Relaxed crystal structures

BaSc3HfGeN3 (Cmcm), relaxed in r2SCAN:
{"group": "Cmcm", "cell": {"a": 4.465, "b": 31.096, "c": 4.496}, "sites": [["Ba", "4c", 0, 0.2041, 0.25], ["Sc", "4c", 0, 0.0396, 0.25], ["Hf", "4c", 0, 0.4661, 0.25], ["Sc", "4c", 0, 0.8878, 0.25], ["Sc", "4c", 0, 0.6125, 0.25], ["Ge", "4c", 0, 0.3309, 0.25], ["N", "4c", 0, 0.9633, 0.25], ["N", "4c", 0, 0.5355, 0.25], ["N", "4c", 0, 0.1094, 0.25]]}

BaSc6Ge2N4 (P4/mmm), relaxed in r2SCAN:
{"group": "P4/mmm", "cell": {"a": 4.519, "c": 10.659}, "sites": [["Ba", "1a", 0, 0, 0], ["Sc", "4i", 0, 0.5, 0.2847], ["Sc", "1b", 0, 0, 0.5], ["Sc", "1d", 0.5, 0.5, 0.5], ["Ge", "2h", 0.5, 0.5, 0.1419], ["N", "2g", 0, 0, 0.2946], ["N", "2e", 0, 0.5, 0.5]]}

BaSc3GeN2 (I4/mmm), relaxed in r2SCAN:
{"group": "I4/mmm", "cell": {"a": 4.51, "c": 26.178}, "sites": [["Ba", "4e", 0, 0, 0.1952], ["Sc", "8g", 0, 0.5, 0.0871], ["Sc", "2a", 0, 0, 0], ["Sc", "2b", 0, 0, 0.5], ["Ge", "4e", 0, 0, 0.3468], ["N", "4e", 0, 0, 0.0849], ["N", "4c", 0, 0.5, 0]]}

BaThSc2Ge2N (P4/nmm), relaxed in r2SCAN:
{"group": "P4/nmm", "origin": 2, "cell": {"a": 4.401, "c": 16.615}, "sites": [["Ba", "2c", 0.25, 0.25, 0.0822], ["Th", "2c", 0.25, 0.25, 0.4199], ["Sc", "4f", 0.75, 0.25, 0.2585], ["Ge", "2c", 0.25, 0.25, 0.8509], ["Ge", "2c", 0.25, 0.25, 0.6128], ["N", "2c", 0.25, 0.25, 0.2709]]}

BaThSc2IrGeN (P4/nmm), relaxed in r2SCAN:
{"group": "P4/nmm", "origin": 2, "cell": {"a": 4.432, "c": 15.928}, "sites": [["Ba", "2c", 0.25, 0.25, 0.0875], ["Th", "2c", 0.25, 0.25, 0.4314], ["Sc", "4f", 0.75, 0.25, 0.2713], ["Ge", "2c", 0.25, 0.25, 0.8438], ["Ir", "2c", 0.25, 0.25, 0.6015], ["N", "2c", 0.25, 0.25, 0.2804]]}

BaThSc2OsGeN (P4/nmm), relaxed in r2SCAN:
{"group": "P4/nmm", "origin": 2, "cell": {"a": 4.396, "c": 16.123}, "sites": [["Ba", "2c", 0.25, 0.25, 0.0891], ["Th", "2c", 0.25, 0.25, 0.4338], ["Sc", "4f", 0.75, 0.25, 0.2731], ["Ge", "2c", 0.25, 0.25, 0.8429], ["Os", "2c", 0.25, 0.25, 0.5975], ["N", "2c", 0.25, 0.25, 0.2836]]}

BaThSc2PtGeN (P4/nmm), relaxed in r2SCAN:
{"group": "P4/nmm", "origin": 2, "cell": {"a": 4.502, "c": 15.611}, "sites": [["Ba", "2c", 0.25, 0.25, 0.0844], ["Th", "2c", 0.25, 0.25, 0.4304], ["Sc", "4f", 0.75, 0.25, 0.2689], ["Ge", "2c", 0.25, 0.25, 0.8451], ["Pt", "2c", 0.25, 0.25, 0.6068], ["N", "2c", 0.25, 0.25, 0.2792]]}

SrThSc2PtGeN (P4/nmm), relaxed in r2SCAN:
{"group": "P4/nmm", "origin": 2, "cell": {"a": 4.481, "c": 15.091}, "sites": [["Sr", "2c", 0.25, 0.25, 0.0833], ["Th", "2c", 0.25, 0.25, 0.4281], ["Sc", "4f", 0.75, 0.25, 0.261], ["Ge", "2c", 0.25, 0.25, 0.8585], ["Pt", "2c", 0.25, 0.25, 0.6106], ["N", "2c", 0.25, 0.25, 0.2698]]}

SrThSc2IrGeN (P4/nmm), relaxed in r2SCAN:
{"group": "P4/nmm", "origin": 2, "cell": {"a": 4.408, "c": 15.322}, "sites": [["Sr", "2c", 0.25, 0.25, 0.0833], ["Th", "2c", 0.25, 0.25, 0.4283], ["Sc", "4f", 0.75, 0.25, 0.2612], ["Ge", "2c", 0.25, 0.25, 0.8594], ["Ir", "2c", 0.25, 0.25, 0.6058], ["N", "2c", 0.25, 0.25, 0.2694]]}

BaSrTh2Sc4Pt2Ge2N2 (Pmma), relaxed in r2SCAN:
{"group": "Pmma", "cell": {"a": 6.357, "b": 6.357, "c": 15.385}, "sites": [["Ba", "2e", 0.25, 0, 0.0793], ["Sr", "2f", 0.25, 0.5, 0.9081], ["Th", "2e", 0.25, 0, 0.43], ["Th", "2f", 0.25, 0.5, 0.5707], ["Sc", "8l", 0.0009, 0.2493, 0.2661], ["Ge", "2e", 0.25, 0, 0.8488], ["Ge", "2f", 0.25, 0.5, 0.147], ["Pt", "2e", 0.25, 0, 0.6089], ["Pt", "2f", 0.25, 0.5, 0.3915], ["N", "2e", 0.25, 0, 0.2761], ["N", "2f", 0.25, 0.5, 0.726]]}

BaSrTh2Sc4Pt2Ge2N2 (P4/nmm), relaxed in r2SCAN:
{"group": "P4/nmm", "origin": 2, "cell": {"a": 4.491, "c": 30.701}, "sites": [["Ba", "2c", 0.25, 0.25, 0.0429], ["Sr", "2c", 0.25, 0.25, 0.5409], ["Th", "2c", 0.25, 0.25, 0.2191], ["Th", "2c", 0.25, 0.25, 0.7102], ["Sc", "4f", 0.75, 0.25, 0.1369], ["Sc", "4f", 0.75, 0.25, 0.3719], ["Ge", "2c", 0.25, 0.25, 0.9211], ["Ge", "2c", 0.25, 0.25, 0.4305], ["Pt", "2c", 0.25, 0.25, 0.7998], ["Pt", "2c", 0.25, 0.25, 0.3088], ["N", "2c", 0.25, 0.25, 0.1421], ["N", "2c", 0.25, 0.25, 0.6324]]}

BaSrTh2Sc4Pt2Ge2N2 (Pmma), relaxed in r2SCAN:
{"group": "Pmma", "cell": {"a": 6.153, "b": 6.156, "c": 16.487}, "sites": [["Ba", "2e", 0.25, 0, 0.079], ["Sr", "2f", 0.25, 0.5, 0.9133], ["Th", "2e", 0.25, 0, 0.4201], ["Th", "2f", 0.25, 0.5, 0.5801], ["Sc", "8l", 0.0001, 0.2505, 0.2559], ["Pt", "2e", 0.25, 0, 0.8516], ["Pt", "2f", 0.25, 0.5, 0.147], ["Ge", "2e", 0.25, 0, 0.6162], ["Ge", "2f", 0.25, 0.5, 0.3843], ["N", "2e", 0.25, 0, 0.2696], ["N", "2f", 0.25, 0.5, 0.7307]]}
